Relaxed structures from a DFT study of the asymmetric 46.4° grain boundary (12 -11 5)/(16 -3 -5) (Σ29) in bcc Mo

They can include metastable forms and reference structures, such as a clean host or a free molecule. Learned potentials proposed many of the starting structures, and made any amorphous part.

A form of the boundary (Mo165), relaxed in r2SCAN:
165
Lattice="9.3201 0 -0.0082 -2.6629 9.0695 0.0029 4.1008 2.3944 30.9513" pbc="T T T"
Mo 4.66 0 0
Mo 6.793 3.912 0.182
Mo -0.398 7.814 0.364
Mo 4.395 2.658 0.555
Mo 6.526 6.563 0.736
Mo 1.998 1.41 0.926
Mo 4.126 5.315 1.11
Mo 8.925 0.158 1.293
Mo 1.733 4.07 1.486
Mo 3.859 7.973 1.664
Mo 8.659 2.823 1.856
Mo 1.462 6.717 2.043
Mo 6.257 1.565 2.219
Mo -0.92 5.476 2.418
Mo 3.857 0.296 2.587
Mo 5.994 4.223 2.78
Mo -1.193 8.127 2.953
Mo 3.583 2.972 3.147
Mo 5.725 6.88 3.312
Mo 1.199 1.742 3.511
Mo 3.316 5.631 3.703
Mo 8.121 0.49 3.87
Mo 0.934 4.397 4.113
Mo 3.041 8.26 4.258
Mo 7.865 3.147 4.452
Mo 0.666 7.01 4.702
Mo 5.443 1.854 4.798
Mo 7.621 5.796 4.994
Mo 3.068 0.593 5.146
Mo 5.189 4.534 5.326
Mo 7.345 8.47 5.473
Mo 2.792 3.324 5.744
Mo 4.898 7.217 5.843
Mo 0.395 2.109 6.096
Mo 7.299 0.764 6.394
Mo 2.5 5.897 6.386
Mo 0.146 4.723 6.902
Mo 2.227 8.501 6.927
Mo 6.966 3.432 7.01
Mo 4.678 2.11 7.335
Mo 6.765 6.26 7.397
Mo 2.362 0.928 7.533
Mo -0.09 7.311 7.518
Mo 4.553 4.877 7.896
Mo 6.5 8.875 7.988
Mo 4.188 7.389 8.481
Mo 8.632 2.466 8.623
Mo 2.431 3.57 8.621
Mo 6.494 0.719 9.018
Mo 1.94 6.278 9.298
Mo 7.344 5.003 9.435
Mo 1.473 1.03 9.787
Mo 5.53 2.842 9.803
Mo 1.429 8.883 9.961
Mo 6.476 7.576 10.15
Mo 0.588 3.808 10.339
Mo 4.701 5.129 10.551
Mo 8.345 1.101 10.886
Mo 9.128 6.324 10.891
Mo 3.244 2.391 11.13
Mo 3.972 7.578 11.243
Mo 7.503 3.623 11.564
Mo 2.422 4.903 11.829
Mo 8.327 8.716 11.811
Mo 5.889 0.992 11.991
Mo 6.689 6.109 12.273
Mo 10.174 2.21 12.517
Mo 1.637 7.387 12.487
Mo 5.09 3.485 12.795
Mo 5.881 8.621 13.032
Mo 9.367 4.732 13.196
Mo 0.867 9.879 13.309
Mo 4.283 5.979 13.516
Mo 7.755 2.067 13.755
Mo 8.573 7.205 13.919
Mo 2.707 3.32 14.088
Mo 3.493 8.472 14.232
Mo 6.957 4.561 14.477
Mo 7.757 9.719 14.686
Mo 1.907 5.815 14.803
Mo 5.371 1.901 14.999
Mo 6.158 7.06 15.204
Mo 9.617 3.158 15.428
Mo 1.114 8.307 15.526
Mo 4.573 4.406 15.75
Mo 5.36 9.564 15.956
Mo 8.824 5.651 16.151
Mo 2.974 1.747 16.269
Mo 3.774 6.905 16.478
Mo 7.238 2.994 16.722
Mo 8.024 8.146 16.867
Mo 2.158 4.26 17.035
Mo 2.976 9.399 17.2
Mo 6.448 5.487 17.439
Mo 9.864 1.587 17.646
Mo 1.364 6.733 17.759
Mo 4.85 2.845 17.922
Mo 5.641 7.981 18.159
Mo 0.557 9.256 18.438
Mo 9.094 4.079 18.468
Mo 4.042 5.357 18.682
Mo 4.842 10.473 18.964
Mo 2.404 2.75 19.144
Mo 8.309 6.563 19.125
Mo 3.228 7.843 19.391
Mo 6.759 3.888 19.711
Mo 7.487 9.074 19.825
Mo 10.923 5.142 20.056
Mo 2.385 10.365 20.069
Mo 6.03 6.337 20.404
Mo 10.143 7.658 20.616
Mo 4.255 3.89 20.804
Mo 9.302 2.582 20.994
Mo 5.201 8.623 21.152
Mo 9.258 10.435 21.168
Mo 3.387 6.463 21.52
Mo 8.79 5.188 21.657
Mo 4.237 10.747 21.936
Mo 8.3 7.895 22.334
Mo 2.099 9 22.332
Mo 6.543 4.077 22.474
Mo 4.231 2.591 22.966
Mo 6.178 6.589 23.058
Mo 10.821 4.154 23.437
Mo 8.369 10.537 23.422
Mo 3.966 5.206 23.558
Mo 6.053 9.356 23.619
Mo 3.765 8.034 23.945
Mo 8.504 2.965 24.028
Mo 10.585 6.743 24.052
Mo 8.231 5.569 24.569
Mo 3.432 10.702 24.561
Mo 10.336 9.357 24.859
Mo 5.833 4.249 25.112
Mo 7.938 8.141 25.21
Mo 3.385 2.995 25.482
Mo 5.542 6.932 25.629
Mo 7.663 10.873 25.808
Mo 3.109 5.67 25.961
Mo 5.288 9.611 26.157
Mo 10.065 4.455 26.253
Mo 2.866 8.319 26.503
Mo 7.69 3.206 26.697
Mo 9.797 7.069 26.842
Mo 2.61 10.976 27.085
Mo 7.415 5.835 27.252
Mo 9.532 9.724 27.444
Mo 5.006 4.585 27.643
Mo 7.148 8.494 27.808
Mo 11.924 3.339 28.002
Mo 4.737 7.243 28.175
Mo 6.874 11.169 28.368
Mo 11.651 5.99 28.537
Mo 4.474 9.9 28.736
Mo 9.269 4.749 28.912
Mo 2.072 8.643 29.099
Mo 6.871 3.493 29.291
Mo 8.998 7.396 29.468
Mo 1.806 11.307 29.661
Mo 6.605 6.151 29.844
Mo 8.733 10.055 30.029
Mo 4.205 4.903 30.219
Mo 6.336 8.808 30.4
Mo 11.129 3.651 30.59
Mo 3.938 7.554 30.773
